Relaxed structures from a DFT study of atomic P adsorbed on Ir(111)

They can include metastable forms and reference structures, such as a clean host or a free molecule. Learned potentials proposed many of the starting structures, and made any amorphous part.

A slab (Ir96P), relaxed in rev-vdW-DF2 with the first 64 atoms held:
97
Lattice="10.9144 0 0 -5.4572 9.4522 0 0 0 25" pbc="T T F"
Ir 1.364 0.788 6
Ir 4.093 0.788 6
Ir 6.822 0.788 6
Ir 9.55 0.788 6
Ir 0 3.151 6
Ir 2.729 3.151 6
Ir 5.457 3.151 6
Ir 8.186 3.151 6
Ir -1.364 5.514 6
Ir 1.364 5.514 6
Ir 4.093 5.514 6
Ir 6.822 5.514 6
Ir -2.729 7.877 6
Ir 0 7.877 6
Ir 2.729 7.877 6
Ir 5.457 7.877 6
Ir 0 0 8.228
Ir 2.729 0 8.228
Ir 5.457 0 8.228
Ir 8.186 0 8.228
Ir -1.364 2.363 8.228
Ir 1.364 2.363 8.228
Ir 4.093 2.363 8.228
Ir 6.822 2.363 8.228
Ir -2.729 4.726 8.228
Ir 0 4.726 8.228
Ir 2.729 4.726 8.228
Ir 5.457 4.726 8.228
Ir -4.093 7.089 8.228
Ir -1.364 7.089 8.228
Ir 1.364 7.089 8.228
Ir 4.093 7.089 8.228
Ir 0 1.575 10.456
Ir 2.729 1.575 10.456
Ir 5.457 1.575 10.456
Ir 8.186 1.575 10.456
Ir -1.364 3.938 10.456
Ir 1.364 3.938 10.456
Ir 4.093 3.938 10.456
Ir 6.822 3.938 10.456
Ir -2.729 6.301 10.456
Ir 0 6.301 10.456
Ir 2.729 6.301 10.456
Ir 5.457 6.301 10.456
Ir -4.093 8.665 10.456
Ir -1.364 8.665 10.456
Ir 1.364 8.665 10.456
Ir 4.093 8.665 10.456
Ir 1.364 0.788 12.684
Ir 4.093 0.788 12.684
Ir 6.822 0.788 12.684
Ir 9.55 0.788 12.684
Ir 0 3.151 12.684
Ir 2.729 3.151 12.684
Ir 5.457 3.151 12.684
Ir 8.186 3.151 12.684
Ir -1.364 5.514 12.684
Ir 1.364 5.514 12.684
Ir 4.093 5.514 12.684
Ir 6.822 5.514 12.684
Ir -2.729 7.877 12.684
Ir 0 7.877 12.684
Ir 2.729 7.877 12.684
Ir 5.457 7.877 12.684
Ir -1.36 2.367 14.896
Ir 1.37 2.363 14.906
Ir 4.099 2.357 14.895
Ir 6.823 2.362 14.9
Ir -2.712 4.733 14.91
Ir -0.001 4.733 14.903
Ir 2.733 4.723 14.895
Ir 5.465 4.724 14.895
Ir -4.08 7.091 14.903
Ir -1.362 7.088 14.898
Ir 1.358 7.087 14.903
Ir 4.096 7.085 14.906
Ir -5.451 9.448 14.9
Ir -2.724 9.44 14.903
Ir 0.002 9.434 14.91
Ir 2.727 9.446 14.896
Ir 0.011 1.569 17.08
Ir 2.744 1.577 17.08
Ir 5.472 1.576 17.083
Ir 8.198 1.569 17.079
Ir -1.35 3.898 17.078
Ir 1.384 3.923 17.084
Ir 4.108 3.93 17.078
Ir 6.828 3.925 17.083
Ir 2.752 6.291 17.084
Ir 5.463 6.288 17.08
Ir -4.112 8.676 17.078
Ir 1.406 8.672 17.078
Ir 4.103 8.658 17.08
Ir -2.779 6.263 17.164
Ir 0.084 6.253 17.167
Ir -1.357 8.727 17.164
P -1.341 7.075 18.775

A slab (Ir96P), relaxed in rev-vdW-DF2 with the first 64 atoms held:
97
Lattice="10.9144 0 0 -5.4572 9.4522 0 0 0 25" pbc="T T F"
Ir 1.364 0.788 6
Ir 4.093 0.788 6
Ir 6.822 0.788 6
Ir 9.55 0.788 6
Ir 0 3.151 6
Ir 2.729 3.151 6
Ir 5.457 3.151 6
Ir 8.186 3.151 6
Ir -1.364 5.514 6
Ir 1.364 5.514 6
Ir 4.093 5.514 6
Ir 6.822 5.514 6
Ir -2.729 7.877 6
Ir 0 7.877 6
Ir 2.729 7.877 6
Ir 5.457 7.877 6
Ir 0 0 8.228
Ir 2.729 0 8.228
Ir 5.457 0 8.228
Ir 8.186 0 8.228
Ir -1.364 2.363 8.228
Ir 1.364 2.363 8.228
Ir 4.093 2.363 8.228
Ir 6.822 2.363 8.228
Ir -2.729 4.726 8.228
Ir 0 4.726 8.228
Ir 2.729 4.726 8.228
Ir 5.457 4.726 8.228
Ir -4.093 7.089 8.228
Ir -1.364 7.089 8.228
Ir 1.364 7.089 8.228
Ir 4.093 7.089 8.228
Ir 0 1.575 10.456
Ir 2.729 1.575 10.456
Ir 5.457 1.575 10.456
Ir 8.186 1.575 10.456
Ir -1.364 3.938 10.456
Ir 1.364 3.938 10.456
Ir 4.093 3.938 10.456
Ir 6.822 3.938 10.456
Ir -2.729 6.301 10.456
Ir 0 6.301 10.456
Ir 2.729 6.301 10.456
Ir 5.457 6.301 10.456
Ir -4.093 8.665 10.456
Ir -1.364 8.665 10.456
Ir 1.364 8.665 10.456
Ir 4.093 8.665 10.456
Ir 1.364 0.788 12.684
Ir 4.093 0.788 12.684
Ir 6.822 0.788 12.684
Ir 9.55 0.788 12.684
Ir 0 3.151 12.684
Ir 2.729 3.151 12.684
Ir 5.457 3.151 12.684
Ir 8.186 3.151 12.684
Ir -1.364 5.514 12.684
Ir 1.364 5.514 12.684
Ir 4.093 5.514 12.684
Ir 6.822 5.514 12.684
Ir -2.729 7.877 12.684
Ir 0 7.877 12.684
Ir 2.729 7.877 12.684
Ir 5.457 7.877 12.684
Ir -1.359 2.358 14.882
Ir 1.363 2.363 14.902
Ir 4.096 2.36 14.893
Ir 6.832 2.365 14.902
Ir -2.713 4.73 14.919
Ir -0.005 4.729 14.918
Ir 2.726 4.725 14.902
Ir 5.467 4.726 14.902
Ir -1.362 7.074 14.919
Ir 1.37 7.086 14.882
Ir 4.094 7.086 14.904
Ir 6.818 7.091 14.882
Ir -2.725 9.442 14.902
Ir 0.003 9.441 14.902
Ir 2.732 9.449 14.903
Ir -5.455 9.45 14.904
Ir 0.008 1.569 17.076
Ir 2.741 1.567 17.079
Ir 5.475 1.566 17.081
Ir 8.203 1.572 17.077
Ir 1.414 3.909 17.089
Ir 4.106 3.933 17.079
Ir 6.795 3.913 17.085
Ir 2.738 6.298 17.076
Ir 5.471 6.296 17.076
Ir -4.082 8.656 17.077
Ir -1.356 8.701 17.085
Ir 1.376 8.653 17.077
Ir 4.102 8.659 17.081
Ir -1.348 3.899 17.175
Ir -2.751 6.313 17.183
Ir 0.042 6.308 17.174
P -1.353 5.508 18.837
